Relaxed structures from a DFT study of SiMe2(NMe2)2 adsorbed on Co(0001), with a full layer of H in fcc hollows

They can include metastable forms and reference structures, such as a clean host or a free molecule. Learned potentials proposed many of the starting structures, and made any amorphous part.

A slab (C6Co64H34N2Si, net moment 115.7 μB), relaxed in r2SCAN+rVV10 with the first 32 atoms held:
107
Lattice="9.8533 0 0 -4.9267 8.5332 0 0 0 28" pbc="T T F"
Co 0 1.422 5
Co 2.463 1.422 5
Co 4.927 1.422 5
Co 7.39 1.422 5
Co -1.232 3.555 5
Co 1.232 3.555 5
Co 3.695 3.555 5
Co 6.158 3.555 5
Co -2.463 5.689 5
Co 0 5.689 5
Co 2.463 5.689 5
Co 4.927 5.689 5
Co -3.695 7.822 5
Co -1.232 7.822 5
Co 1.232 7.822 5
Co 3.695 7.822 5
Co 1.232 0.711 7.001
Co 3.695 0.711 7.001
Co 6.158 0.711 7.001
Co 8.622 0.711 7.001
Co 0 2.844 7.001
Co 2.463 2.844 7.001
Co 4.927 2.844 7.001
Co 7.39 2.844 7.001
Co -1.232 4.978 7.001
Co 1.232 4.978 7.001
Co 3.695 4.978 7.001
Co 6.158 4.978 7.001
Co -2.463 7.111 7.001
Co 0 7.111 7.001
Co 2.463 7.111 7.001
Co 4.927 7.111 7.001
Co -0.023 1.435 9.054
Co 2.441 1.435 9.055
Co 4.904 1.435 9.054
Co 7.366 1.434 9.055
Co -1.254 3.569 9.052
Co 1.208 3.568 9.054
Co 3.672 3.569 9.056
Co 6.136 3.567 9.052
Co -2.486 5.703 9.05
Co -0.021 5.703 9.053
Co 2.442 5.702 9.055
Co 4.902 5.702 9.054
Co -3.718 7.835 9.053
Co -1.254 7.835 9.054
Co 1.209 7.835 9.054
Co 3.672 7.836 9.054
Co 1.213 0.725 11.036
Co 3.673 0.722 11.037
Co 6.137 0.722 11.042
Co 8.596 0.726 11.039
Co 7.371 2.85 11.031
Co -0.024 2.855 11.041
Co 2.44 2.855 11.033
Co 4.907 2.859 11.037
Co -1.249 4.996 11.031
Co 1.209 4.988 11.029
Co 3.677 4.992 11.048
Co 6.131 4.988 11.021
Co -2.481 7.125 11.037
Co -0.027 7.124 11.036
Co 2.445 7.127 11.038
Co 4.9 7.124 11.031
H 2.447 4.274 11.949
H 7.379 4.276 11.928
H 1.215 6.416 11.945
H 6.141 6.412 11.94
H 2.442 0.01 11.969
H 4.909 0.011 11.967
H 7.372 0.009 11.972
H 9.835 0.015 11.952
H 1.21 2.143 11.965
H 3.681 2.145 11.954
H 6.137 2.146 11.964
H 8.604 2.144 11.972
H -0.027 4.275 11.958
H 4.912 4.27 11.967
H -1.252 6.407 11.975
H 3.67 6.415 11.97
H 1.333 4.917 13.94
H 6.529 5.25 13.99
H 2.606 2.901 14.077
H 5.305 7.158 14.076
H 6.578 3.505 14.265
C 6.726 4.487 14.744
H 1.941 6.41 14.657
N 3.235 4.758 14.825
C 1.899 5.326 14.786
H 3.837 7.792 14.797
H 4.195 2.892 14.853
C 3.189 3.309 14.912
H -2.066 4.558 15.02
C 4.761 7.252 15.018
H 1.319 5.11 15.699
H -4.495 7.874 15.689
H 2.717 2.948 15.842
Si 4.426 5.594 15.801
N 5.875 4.673 15.898
H 5.975 2.668 16.591
C 6.143 3.701 16.936
H 7.188 3.767 17.264
C 3.763 5.842 17.534
H 2.934 6.555 17.509
H 5.508 3.873 17.804
H 3.377 4.919 17.973
H 4.523 6.246 18.206

A slab (C6Co64H34N2Si, net moment 115.7 μB), relaxed in r2SCAN+rVV10 with the first 32 atoms held:
107
Lattice="9.8533 0 0 -4.9267 8.5332 0 0 0 28" pbc="T T F"
Co 0 1.422 5
Co 2.463 1.422 5
Co 4.927 1.422 5
Co 7.39 1.422 5
Co -1.232 3.555 5
Co 1.232 3.555 5
Co 3.695 3.555 5
Co 6.158 3.555 5
Co -2.463 5.689 5
Co 0 5.689 5
Co 2.463 5.689 5
Co 4.927 5.689 5
Co -3.695 7.822 5
Co -1.232 7.822 5
Co 1.232 7.822 5
Co 3.695 7.822 5
Co 1.232 0.711 7.001
Co 3.695 0.711 7.001
Co 6.158 0.711 7.001
Co 8.622 0.711 7.001
Co 0 2.844 7.001
Co 2.463 2.844 7.001
Co 4.927 2.844 7.001
Co 7.39 2.844 7.001
Co -1.232 4.978 7.001
Co 1.232 4.978 7.001
Co 3.695 4.978 7.001
Co 6.158 4.978 7.001
Co -2.463 7.111 7.001
Co 0 7.111 7.001
Co 2.463 7.111 7.001
Co 4.927 7.111 7.001
Co -0.025 1.437 9.053
Co 2.438 1.437 9.054
Co 4.902 1.437 9.054
Co 7.365 1.435 9.055
Co -1.256 3.569 9.052
Co 1.207 3.569 9.055
Co 3.67 3.57 9.055
Co 6.133 3.57 9.054
Co -2.488 5.702 9.052
Co -0.024 5.702 9.051
Co 2.439 5.702 9.053
Co 4.901 5.702 9.056
Co -3.721 7.837 9.053
Co -1.258 7.836 9.051
Co 1.208 7.837 9.053
Co 3.671 7.836 9.053
Co 1.209 0.727 11.036
Co 3.67 0.723 11.032
Co 6.136 0.723 11.044
Co 8.596 0.721 11.032
Co -0.02 2.862 11.039
Co 2.438 2.858 11.036
Co 4.903 2.861 11.036
Co 7.364 2.858 11.027
Co -1.25 4.988 11.033
Co 1.205 4.986 11.035
Co 3.672 4.992 11.044
Co 6.131 4.993 11.038
Co -2.492 7.124 11.034
Co -0.027 7.127 11.021
Co 2.445 7.127 11.033
Co 4.903 7.122 11.038
H 8.605 2.141 11.945
H -1.259 6.407 11.945
H 1.215 6.414 11.933
H 2.44 0.009 11.959
H 4.904 0.011 11.953
H 7.37 0.008 11.964
H 9.836 0.01 11.955
H 1.211 2.142 11.969
H 3.678 2.147 11.953
H 6.13 2.146 11.954
H -0.025 4.281 11.977
H 2.443 4.28 11.966
H 4.908 4.276 11.972
H 7.371 4.287 11.95
H 3.672 6.413 11.97
H 6.139 6.412 11.969
H 7.523 2.804 13.926
H -0.291 7.099 13.976
H 3.563 0.58 14.087
H 8.592 0.672 14.086
H 1.134 6.112 14.321
H 5.932 3.064 14.642
N 6.682 1.106 14.84
H 3.777 2.168 14.804
C 6.882 2.543 14.778
C 0.207 6.522 14.756
C 7.949 0.403 14.933
H 2.863 7.857 14.903
C 3.761 1.098 15.028
H -0.439 5.668 15.006
H 2.918 0.912 15.697
H 7.369 2.944 15.683
Si 5.35 0.527 15.817
H 8.51 0.646 15.853
N 0.462 7.344 15.917
H 2.094 6.209 16.66
C 1.117 6.607 16.976
H 0.503 5.752 17.286
C 5.479 1.228 17.548
H 5.309 2.307 17.517
H 1.277 7.238 17.849
H 6.464 1.071 17.992
H 4.732 0.798 18.219

A slab (C6Co64H34N2Si, net moment 115.7 μB), relaxed in r2SCAN+rVV10 with the first 32 atoms held:
107
Lattice="9.8533 0 0 -4.9267 8.5332 0 0 0 28" pbc="T T F"
Co 0 1.422 5
Co 2.463 1.422 5
Co 4.927 1.422 5
Co 7.39 1.422 5
Co -1.232 3.555 5
Co 1.232 3.555 5
Co 3.695 3.555 5
Co 6.158 3.555 5
Co -2.463 5.689 5
Co 0 5.689 5
Co 2.463 5.689 5
Co 4.927 5.689 5
Co -3.695 7.822 5
Co -1.232 7.822 5
Co 1.232 7.822 5
Co 3.695 7.822 5
Co 1.232 0.711 7.001
Co 3.695 0.711 7.001
Co 6.158 0.711 7.001
Co 8.622 0.711 7.001
Co 0 2.844 7.001
Co 2.463 2.844 7.001
Co 4.927 2.844 7.001
Co 7.39 2.844 7.001
Co -1.232 4.978 7.001
Co 1.232 4.978 7.001
Co 3.695 4.978 7.001
Co 6.158 4.978 7.001
Co -2.463 7.111 7.001
Co 0 7.111 7.001
Co 2.463 7.111 7.001
Co 4.927 7.111 7.001
Co -0.024 1.436 9.056
Co 2.437 1.436 9.056
Co 4.901 1.436 9.052
Co 7.365 1.437 9.053
Co -1.256 3.57 9.055
Co 1.206 3.57 9.053
Co 3.668 3.57 9.052
Co 6.133 3.568 9.051
Co -2.489 5.702 9.053
Co -0.026 5.703 9.056
Co 2.438 5.702 9.053
Co 4.902 5.703 9.052
Co -3.719 7.838 9.055
Co -1.255 7.836 9.053
Co 1.206 7.835 9.054
Co 3.668 7.837 9.052
Co 1.21 0.727 11.046
Co 3.668 0.724 11.034
Co 6.136 0.72 11.026
Co 8.592 0.726 11.035
Co -0.025 2.86 11.04
Co 2.44 2.856 11.031
Co 4.894 2.863 11.033
Co 7.371 2.861 11.031
Co -1.257 4.994 11.045
Co 1.202 4.994 11.034
Co 3.678 4.994 11.036
Co 6.131 4.981 11.033
Co -2.478 7.123 11.03
Co -0.026 7.121 11.041
Co 2.438 7.123 11.042
Co 4.896 7.124 11.022
H 4.901 0.008 11.948
H 9.826 0.011 11.941
H 6.137 2.15 11.934
H 2.443 4.285 11.941
H 6.141 6.409 11.925
H 7.37 0.009 11.965
H 3.672 2.139 11.959
H 8.602 2.144 11.963
H 1.208 2.162 11.962
H -0.022 4.275 11.971
H 4.903 4.278 11.977
H 7.367 4.28 11.969
H -1.252 6.413 11.978
H 1.211 6.414 11.971
H 3.67 6.408 11.965
H -2.479 8.532 11.959
H 5.75 0.75 14.007
H 2.619 3.249 14.002
H 5.127 7.253 13.954
H 8.916 0.728 14.088
H 4.825 2.235 14.203
H -2.99 7.155 14.234
N 1.084 0.505 14.602
C -3.917 7.588 14.612
C 5.094 1.3 14.693
H -0.13 7.145 14.749
C -0.227 1.089 14.842
H -0.189 2.177 14.758
N 3.919 0.509 15.005
C 2.474 3.063 15.069
H 1.547 3.557 15.367
Si 2.421 1.244 15.462
C -0.626 7.742 15.527
H 5.689 1.536 15.591
H 3.288 3.55 15.611
H -4.124 7.17 15.613
H 9.213 0.831 15.831
H -1.493 7.181 15.875
H 0.074 7.831 16.372
C 2.137 1.014 17.304
H 1.206 1.49 17.624
H -2.853 8.493 17.583
H 2.95 1.458 17.884

A slab (C6Co64H34N2Si, net moment 115.7 μB), relaxed in r2SCAN+rVV10 with the first 32 atoms held:
107
Lattice="9.8533 0 0 -4.9267 8.5332 0 0 0 28" pbc="T T F"
Co 0 1.422 5
Co 2.463 1.422 5
Co 4.927 1.422 5
Co 7.39 1.422 5
Co -1.232 3.555 5
Co 1.232 3.555 5
Co 3.695 3.555 5
Co 6.158 3.555 5
Co -2.463 5.689 5
Co 0 5.689 5
Co 2.463 5.689 5
Co 4.927 5.689 5
Co -3.695 7.822 5
Co -1.232 7.822 5
Co 1.232 7.822 5
Co 3.695 7.822 5
Co 1.232 0.711 7.001
Co 3.695 0.711 7.001
Co 6.158 0.711 7.001
Co 8.622 0.711 7.001
Co 0 2.844 7.001
Co 2.463 2.844 7.001
Co 4.927 2.844 7.001
Co 7.39 2.844 7.001
Co -1.232 4.978 7.001
Co 1.232 4.978 7.001
Co 3.695 4.978 7.001
Co 6.158 4.978 7.001
Co -2.463 7.111 7.001
Co 0 7.111 7.001
Co 2.463 7.111 7.001
Co 4.927 7.111 7.001
Co -0.025 1.437 9.055
Co 2.437 1.437 9.054
Co 4.901 1.436 9.052
Co 7.364 1.434 9.054
Co -1.256 3.569 9.052
Co 1.206 3.57 9.055
Co 3.668 3.57 9.053
Co 6.133 3.57 9.051
Co -2.488 5.704 9.052
Co -0.024 5.703 9.052
Co 2.437 5.703 9.053
Co 4.9 5.704 9.054
Co -3.721 7.837 9.056
Co -1.258 7.835 9.053
Co 1.207 7.837 9.055
Co 3.67 7.836 9.054
Co 1.208 0.724 11.043
Co 3.667 0.719 11.033
Co 6.13 0.727 11.042
Co 8.599 0.724 11.035
Co -0.025 2.861 11.041
Co 2.436 2.86 11.031
Co 4.904 2.862 11.029
Co 7.365 2.854 11.025
Co -1.25 4.99 11.03
Co 1.205 4.987 11.039
Co 3.67 4.991 11.038
Co 6.13 4.996 11.033
Co -2.492 7.127 11.039
Co -0.025 7.127 11.029
Co 2.441 7.125 11.032
Co 4.903 7.125 11.04
H 7.37 0.015 11.95
H 3.675 2.14 11.938
H 7.372 4.287 11.934
H -1.26 6.406 11.949
H 1.214 6.411 11.95
H 2.444 0.012 11.972
H 4.9 0.015 11.958
H 9.829 0.011 11.968
H 1.21 2.145 11.966
H 8.602 2.14 11.956
H 6.131 2.15 11.957
H -0.025 4.281 11.976
H 2.444 4.28 11.966
H 4.906 4.278 11.962
H 3.675 6.41 11.962
H 6.138 6.41 11.971
H 0.039 7.003 13.941
H 6.44 3.553 14.039
H 4.266 3.022 14.088
H 2.365 7.47 14.1
H 8.087 2.944 14.244
H -1.15 8.103 14.642
N 5.778 0.203 14.814
H 7.864 0.439 14.834
H 3.16 1.838 14.762
C 7.24 3.42 14.767
C -0.15 7.684 14.78
C 2.191 8.181 14.916
C 3.981 2.515 15.012
H -2.279 4.418 15.083
H 3.592 3.269 15.701
H -0.156 7.073 15.698
Si 5.412 1.611 15.79
N 6.784 2.644 15.899
H 2.362 7.637 15.861
H -1.145 2.01 16.534
C 7.805 2.51 16.916
H -1.741 3.497 17.284
H 3.975 0.555 17.49
C 4.941 1.065 17.519
H 7.436 1.936 17.765
H 5.66 0.365 17.95
H 4.844 1.914 18.2

A slab (C6Co64H34N2Si, net moment 115.5 μB), relaxed in r2SCAN+rVV10 with the first 32 atoms held:
107
Lattice="9.8533 0 0 -4.9267 8.5332 0 0 0 28" pbc="T T F"
Co 0 1.422 5
Co 2.463 1.422 5
Co 4.927 1.422 5
Co 7.39 1.422 5
Co -1.232 3.555 5
Co 1.232 3.555 5
Co 3.695 3.555 5
Co 6.158 3.555 5
Co -2.463 5.689 5
Co 0 5.689 5
Co 2.463 5.689 5
Co 4.927 5.689 5
Co -3.695 7.822 5
Co -1.232 7.822 5
Co 1.232 7.822 5
Co 3.695 7.822 5
Co 1.232 0.711 7.001
Co 3.695 0.711 7.001
Co 6.158 0.711 7.001
Co 8.622 0.711 7.001
Co 0 2.844 7.001
Co 2.463 2.844 7.001
Co 4.927 2.844 7.001
Co 7.39 2.844 7.001
Co -1.232 4.978 7.001
Co 1.232 4.978 7.001
Co 3.695 4.978 7.001
Co 6.158 4.978 7.001
Co -2.463 7.111 7.001
Co 0 7.111 7.001
Co 2.463 7.111 7.001
Co 4.927 7.111 7.001
Co -0.028 1.444 9.038
Co -3.715 7.834 9.041
Co 3.661 7.834 9.039
Co 2.448 1.441 9.052
Co 4.899 1.436 9.07
Co 7.353 1.444 9.056
Co -1.258 3.57 9.062
Co 1.204 3.57 9.057
Co 3.668 3.571 9.063
Co 6.132 3.571 9.07
Co -2.491 5.707 9.067
Co -0.027 5.703 9.054
Co 2.437 5.708 9.059
Co 4.903 5.691 9.051
Co -1.26 7.837 9.066
Co 1.208 7.836 9.064
Co 1.199 0.723 10.972
Co 8.609 0.719 10.965
Co 2.432 2.845 11.046
Co -1.266 4.998 11.04
Co 1.207 4.996 11.015
Co 3.672 5.003 11.039
Co -0.033 7.123 11.043
Co 4.906 7.134 10.97
Co 3.668 0.723 11.051
Co 6.132 0.728 11.055
Co -0.019 2.832 11.057
Co 4.906 2.852 11.057
Co 7.364 2.859 11.065
Co 6.14 4.995 11.053
Co -2.501 7.133 11.079
Co 2.461 7.128 11.08
H -0.024 4.267 11.931
H 2.43 4.273 11.936
H 2.407 0.002 11.98
H 4.902 0.005 11.977
H -1.224 2.129 11.972
H 1.182 2.13 11.993
H 3.669 2.147 11.985
H 6.141 2.14 12.009
H 4.901 4.281 11.965
H 7.373 4.283 11.992
H -1.259 6.417 11.995
H 1.215 6.419 11.971
H 6.129 6.448 11.986
H 3.687 6.455 12
H 2.47 8.532 11.969
H 0.206 0.017 13.499
H 2.58 5.689 13.472
H 3.312 3.497 13.983
H 1.033 3.96 13.973
H 1.343 8.215 14.035
H 8.537 0.673 14.083
H 0.399 5.568 14.338
C 9.482 0.238 14.404
H 4.512 4.726 14.396
N 2.506 5.389 14.468
C 1.136 4.823 14.631
C 3.534 4.327 14.655
H -3.687 6.629 14.674
H 0.182 0.986 14.987
C 1.448 8.07 15.115
N 4.349 7.567 15.201
Si 2.826 6.914 15.529
H 0.494 7.702 15.497
H 6.559 0.516 15.564
C 5.611 6.944 15.566
H 3.511 3.992 15.692
H 0.997 4.525 15.67
H -3.614 7.656 16.116
H 5.454 6.072 16.203
C 2.742 6.239 17.264
H 3.577 5.585 17.516
H 1.816 5.696 17.462
H 2.776 7.087 17.953

A slab (C6Co64H34N2Si, net moment 98.6 μB), relaxed in rev-vdW-DF2 with the first 32 atoms held:
107
Lattice="9.8918 0 0 -4.9459 8.5665 0 0 0 28.1092" pbc="T T F"
Co 0 1.428 5.019
Co 2.473 1.428 5.019
Co 4.946 1.428 5.019
Co 7.419 1.428 5.019
Co -1.237 3.569 5.019
Co 1.237 3.569 5.019
Co 3.709 3.569 5.019
Co 6.182 3.569 5.019
Co -2.473 5.711 5.019
Co 0 5.711 5.019
Co 2.473 5.711 5.019
Co 4.946 5.711 5.019
Co -3.709 7.853 5.019
Co -1.237 7.853 5.019
Co 1.237 7.853 5.019
Co 3.709 7.853 5.019
Co 1.237 0.714 7.028
Co 3.709 0.714 7.028
Co 6.182 0.714 7.028
Co 8.656 0.714 7.028
Co 0 2.855 7.028
Co 2.473 2.855 7.028
Co 4.946 2.855 7.028
Co 7.419 2.855 7.028
Co -1.237 4.997 7.028
Co 1.237 4.997 7.028
Co 3.709 4.997 7.028
Co 6.182 4.997 7.028
Co -2.473 7.139 7.028
Co 0 7.139 7.028
Co 2.473 7.139 7.028
Co 4.946 7.139 7.028
Co -0.001 1.428 9.048
Co 2.472 1.427 9.048
Co 4.945 1.428 9.049
Co 7.417 1.427 9.048
Co -1.238 3.57 9.046
Co 1.235 3.569 9.047
Co 3.708 3.57 9.049
Co 6.181 3.569 9.046
Co -2.474 5.712 9.046
Co -0.001 5.712 9.046
Co 2.472 5.711 9.05
Co 4.943 5.712 9.047
Co -3.711 7.853 9.048
Co -1.238 7.853 9.048
Co 1.235 7.853 9.048
Co 3.708 7.853 9.047
Co 1.234 0.714 11.029
Co 3.707 0.714 11.031
Co 6.18 0.714 11.033
Co 8.652 0.714 11.031
Co -0.004 2.855 11.029
Co 2.47 2.855 11.028
Co 4.944 2.856 11.029
Co 7.417 2.853 11.027
Co -1.238 4.999 11.025
Co 1.234 4.996 11.026
Co 3.709 4.998 11.038
Co 6.178 4.997 11.021
Co -2.473 7.14 11.029
Co -0.004 7.14 11.029
Co 2.472 7.14 11.029
Co 4.941 7.139 11.028
H 3.708 2.145 11.949
H -2.473 4.285 11.934
H -0.012 4.284 11.948
H 2.471 4.284 11.947
H 1.234 6.432 11.944
H 6.178 6.427 11.942
H 2.467 0.002 11.956
H 4.941 0.002 11.956
H 7.415 0 11.957
H 9.886 0.004 11.95
H 1.228 2.143 11.951
H 6.176 2.145 11.953
H 8.65 2.144 11.956
H 4.942 4.281 11.955
H -1.242 6.423 11.955
H 3.7 6.429 11.957
H 1.246 4.905 13.933
H 6.46 5.176 14.049
H 2.484 2.832 14.058
H 5.144 7.054 14.106
H 6.537 3.411 14.27
H 1.868 6.366 14.73
C 6.659 4.387 14.786
C 1.792 5.272 14.821
H 4.039 2.77 14.926
C 3.032 3.211 14.94
N 3.111 4.663 14.896
H 3.767 7.734 14.985
H -2.17 4.467 15.087
C 4.688 7.141 15.104
H 1.162 5.039 15.708
H 5.375 7.717 15.743
H 2.497 2.834 15.84
N 5.781 4.516 15.934
Si 4.338 5.469 15.872
H 5.898 2.48 16.558
C 6.044 3.51 16.945
H 7.09 3.578 17.299
C 3.697 5.699 17.626
H 2.852 6.405 17.618
H 5.386 3.641 17.814
H 3.328 4.76 18.068
H 4.469 6.111 18.294

A slab (C6Co64H34N2Si, net moment 100.5 μB), relaxed in vdW-DF2 with the first 32 atoms held:
107
Lattice="10.2031 0 0 -5.1016 8.8362 0 0 0 28.994" pbc="T T F"
Co 0 1.472 5.178
Co 2.55 1.472 5.178
Co 5.102 1.472 5.178
Co 7.652 1.472 5.178
Co -1.276 3.681 5.178
Co 1.276 3.681 5.178
Co 3.826 3.681 5.178
Co 6.377 3.681 5.178
Co -2.55 5.891 5.178
Co 0 5.891 5.178
Co 2.55 5.891 5.178
Co 5.102 5.891 5.178
Co -3.826 8.1 5.178
Co -1.276 8.1 5.178
Co 1.276 8.1 5.178
Co 3.826 8.1 5.178
Co 1.276 0.736 7.25
Co 3.826 0.736 7.25
Co 6.377 0.736 7.25
Co 8.928 0.736 7.25
Co 0 2.945 7.25
Co 2.55 2.945 7.25
Co 5.102 2.945 7.25
Co 7.652 2.945 7.25
Co -1.276 5.155 7.25
Co 1.276 5.155 7.25
Co 3.826 5.155 7.25
Co 6.377 5.155 7.25
Co -2.55 7.363 7.25
Co 0 7.363 7.25
Co 2.55 7.363 7.25
Co 5.102 7.363 7.25
Co -0.003 1.473 9.334
Co 2.548 1.472 9.333
Co 5.099 1.473 9.334
Co 7.649 1.472 9.334
Co -1.278 3.683 9.332
Co 1.272 3.682 9.332
Co 3.823 3.683 9.333
Co 6.374 3.681 9.331
Co -2.553 5.893 9.331
Co -0.003 5.893 9.331
Co 2.548 5.892 9.334
Co 5.097 5.892 9.332
Co -3.829 8.101 9.333
Co -1.278 8.101 9.334
Co 1.272 8.101 9.334
Co 3.823 8.101 9.333
Co 1.27 0.737 11.381
Co 3.821 0.737 11.382
Co 6.372 0.737 11.384
Co 8.922 0.738 11.383
Co -0.006 2.946 11.38
Co 2.546 2.945 11.375
Co 5.097 2.946 11.378
Co 7.648 2.944 11.377
Co -1.279 5.157 11.377
Co 1.27 5.156 11.374
Co 3.822 5.155 11.385
Co 6.37 5.156 11.369
Co -2.554 7.366 11.381
Co -0.006 7.365 11.382
Co 2.546 7.366 11.38
Co 5.095 7.365 11.377
H 2.541 0.003 12.277
H 5.093 0.004 12.277
H 7.645 0.002 12.278
H 10.194 0.004 12.273
H 1.266 2.213 12.271
H 3.819 2.215 12.27
H 6.367 2.215 12.273
H 8.919 2.213 12.276
H -0.012 4.421 12.268
H 2.542 4.419 12.262
H 5.094 4.419 12.268
H 7.646 4.422 12.256
H -1.285 6.628 12.277
H 1.269 6.632 12.269
H 3.814 6.632 12.272
H 6.368 6.63 12.264
H 1.299 4.857 14.436
H 6.515 5.171 14.494
H 2.567 2.797 14.578
H 5.161 7.08 14.575
H 6.582 3.42 14.748
C 6.73 4.4 15.233
H 1.89 6.329 15.211
C 1.825 5.244 15.316
H 4.108 2.749 15.445
N 3.17 4.647 15.413
C 3.104 3.175 15.456
H -2.411 4.476 15.502
H 3.786 7.74 15.451
C 4.714 7.171 15.567
H 1.2 5.018 16.197
H 5.39 7.766 16.188
H 2.575 2.798 16.349
N 5.88 4.565 16.42
Si 4.404 5.49 16.369
H 6.026 2.54 17.103
C 6.187 3.57 17.458
H 7.238 3.65 17.763
C 3.788 5.748 18.144
H 2.929 6.425 18.139
H 5.568 3.723 18.341
H 3.46 4.816 18.614
H 4.556 6.195 18.781

A slab (C6Co64H34N2Si, net moment 98.6 μB), relaxed in rev-vdW-DF2 with the first 32 atoms held:
107
Lattice="9.8918 0 0 -4.9459 8.5665 0 0 0 28.1092" pbc="T T F"
Co 0 1.428 5.019
Co 2.473 1.428 5.019
Co 4.946 1.428 5.019
Co 7.419 1.428 5.019
Co -1.237 3.569 5.019
Co 1.237 3.569 5.019
Co 3.709 3.569 5.019
Co 6.182 3.569 5.019
Co -2.473 5.711 5.019
Co 0 5.711 5.019
Co 2.473 5.711 5.019
Co 4.946 5.711 5.019
Co -3.709 7.853 5.019
Co -1.237 7.853 5.019
Co 1.237 7.853 5.019
Co 3.709 7.853 5.019
Co 1.237 0.714 7.028
Co 3.709 0.714 7.028
Co 6.182 0.714 7.028
Co 8.656 0.714 7.028
Co 0 2.855 7.028
Co 2.473 2.855 7.028
Co 4.946 2.855 7.028
Co 7.419 2.855 7.028
Co -1.237 4.997 7.028
Co 1.237 4.997 7.028
Co 3.709 4.997 7.028
Co 6.182 4.997 7.028
Co -2.473 7.139 7.028
Co 0 7.139 7.028
Co 2.473 7.139 7.028
Co 4.946 7.139 7.028
Co 0.001 1.432 9.036
Co 2.477 1.431 9.048
Co 7.412 1.433 9.05
Co 1.236 3.57 9.047
Co -0.003 5.713 9.047
Co 2.472 5.715 9.047
Co 4.947 5.707 9.047
Co -3.705 7.851 9.038
Co 3.705 7.85 9.038
Co 4.944 1.427 9.056
Co -1.238 3.57 9.053
Co 3.709 3.571 9.053
Co 6.182 3.572 9.057
Co -2.474 5.713 9.052
Co -1.238 7.853 9.054
Co 1.238 7.853 9.055
Co 1.223 0.708 10.985
Co 3.704 0.715 11.044
Co 6.182 0.717 11.042
Co 8.669 0.709 10.975
Co 0 2.838 11.035
Co 2.468 2.846 11.035
Co 4.946 2.854 11.04
Co 7.418 2.856 11.047
Co -1.243 5 11.031
Co 1.234 5 11.015
Co 3.712 5.007 11.029
Co 6.184 5.003 11.044
Co -2.486 7.148 11.049
Co -0.005 7.142 11.031
Co 4.951 7.16 10.983
Co 2.491 7.146 11.054
H -0.005 4.277 11.929
H 2.467 4.279 11.927
H 1.237 6.434 11.948
H -1.216 2.133 11.951
H 1.212 2.128 11.962
H 3.7 2.148 11.969
H 6.178 2.143 11.975
H -2.472 4.291 11.97
H 4.939 4.29 11.952
H -1.244 6.431 11.961
H -3.72 6.456 11.964
H 3.724 6.464 11.967
H -2.504 8.562 11.962
H -0.005 8.563 11.964
H 2.495 8.556 11.952
H 0.226 0.122 13.501
H 2.615 5.816 13.458
H 3.361 3.611 13.98
H 1.069 4.073 13.963
H 1.388 8.382 14.027
H 8.605 0.805 14.12
C 9.555 0.35 14.425
H 4.568 4.857 14.374
H 0.425 5.684 14.359
N 2.546 5.513 14.466
C 3.586 4.453 14.649
C 1.177 4.935 14.636
H -3.667 6.76 14.714
H 0.242 1.095 15.005
C 1.48 8.22 15.114
N 4.397 7.713 15.229
Si 2.86 7.055 15.54
H 0.514 7.84 15.48
H 6.603 0.632 15.587
C 5.657 7.085 15.607
H 3.579 4.119 15.695
H 1.046 4.619 15.68
H -3.602 7.803 16.161
H 5.494 6.211 16.253
C 2.758 6.374 17.282
H 3.586 5.698 17.537
H 1.815 5.843 17.474
H 2.806 7.225 17.978

A slab (C6Co64H34N2Si, net moment 100.6 μB), relaxed in vdW-DF2 with the first 32 atoms held:
107
Lattice="10.2031 0 0 -5.1016 8.8362 0 0 0 28.994" pbc="T T F"
Co 0 1.472 5.178
Co 2.55 1.472 5.178
Co 5.102 1.472 5.178
Co 7.652 1.472 5.178
Co -1.276 3.681 5.178
Co 1.276 3.681 5.178
Co 3.826 3.681 5.178
Co 6.377 3.681 5.178
Co -2.55 5.891 5.178
Co 0 5.891 5.178
Co 2.55 5.891 5.178
Co 5.102 5.891 5.178
Co -3.826 8.1 5.178
Co -1.276 8.1 5.178
Co 1.276 8.1 5.178
Co 3.826 8.1 5.178
Co 1.276 0.736 7.25
Co 3.826 0.736 7.25
Co 6.377 0.736 7.25
Co 8.928 0.736 7.25
Co 0 2.945 7.25
Co 2.55 2.945 7.25
Co 5.102 2.945 7.25
Co 7.652 2.945 7.25
Co -1.276 5.155 7.25
Co 1.276 5.155 7.25
Co 3.826 5.155 7.25
Co 6.377 5.155 7.25
Co -2.55 7.363 7.25
Co 0 7.363 7.25
Co 2.55 7.363 7.25
Co 5.102 7.363 7.25
Co -0.001 1.478 9.32
Co 2.556 1.474 9.332
Co 5.098 1.471 9.344
Co 7.642 1.479 9.335
Co -1.278 3.682 9.341
Co 1.272 3.681 9.332
Co 3.825 3.682 9.337
Co 6.376 3.684 9.344
Co -2.552 5.893 9.341
Co -0.006 5.893 9.334
Co 2.549 5.894 9.33
Co 5.102 5.884 9.33
Co -3.822 8.097 9.323
Co -1.278 8.1 9.342
Co 1.275 8.1 9.341
Co 3.82 8.097 9.32
Co 1.252 0.727 11.325
Co 8.945 0.727 11.314
Co 5.102 7.389 11.321
Co 3.823 0.734 11.4
Co 6.371 0.738 11.395
Co -0.002 2.922 11.393
Co 2.543 2.933 11.38
Co 5.1 2.943 11.39
Co 7.649 2.947 11.402
Co -1.283 5.155 11.389
Co 1.269 5.158 11.359
Co 3.826 5.166 11.375
Co 6.38 5.159 11.397
Co -2.567 7.372 11.404
Co -0.006 7.366 11.389
Co 2.569 7.372 11.4
H 2.546 4.417 12.246
H 2.512 0 12.282
H -1.26 2.188 12.28
H 1.25 2.187 12.289
H 3.814 2.217 12.293
H 6.367 2.212 12.302
H -2.553 4.426 12.304
H -0.002 4.411 12.26
H 5.087 4.429 12.276
H -1.287 6.634 12.289
H 1.28 6.631 12.277
H -3.846 6.66 12.287
H 3.834 6.659 12.297
H -0.006 8.831 12.299
H 2.573 8.829 12.274
H 2.887 5.721 13.922
H -4.799 8.77 14.002
H 3.661 3.521 14.437
H 1.344 3.956 14.409
H 1.577 8.313 14.503
H 8.953 0.534 14.573
H 4.848 4.769 14.835
H 0.679 5.55 14.788
C 9.906 0.121 14.896
N 2.814 5.424 14.916
C 3.879 4.355 15.102
C 1.428 4.815 15.073
H -3.737 6.795 15.136
H 0.222 0.871 15.51
C 1.665 8.135 15.578
N 4.619 7.71 15.68
H 0.719 7.713 15.925
Si 3.096 7.007 16.001
C 5.915 7.096 16.035
H 6.9 0.267 16.069
H 3.868 4.025 16.14
H 1.296 4.506 16.109
H -3.67 7.816 16.586
H 5.776 6.218 16.668
C 3.011 6.309 17.753
H 2.09 5.75 17.934
H 3.853 5.66 17.999
H 3.03 7.147 18.455
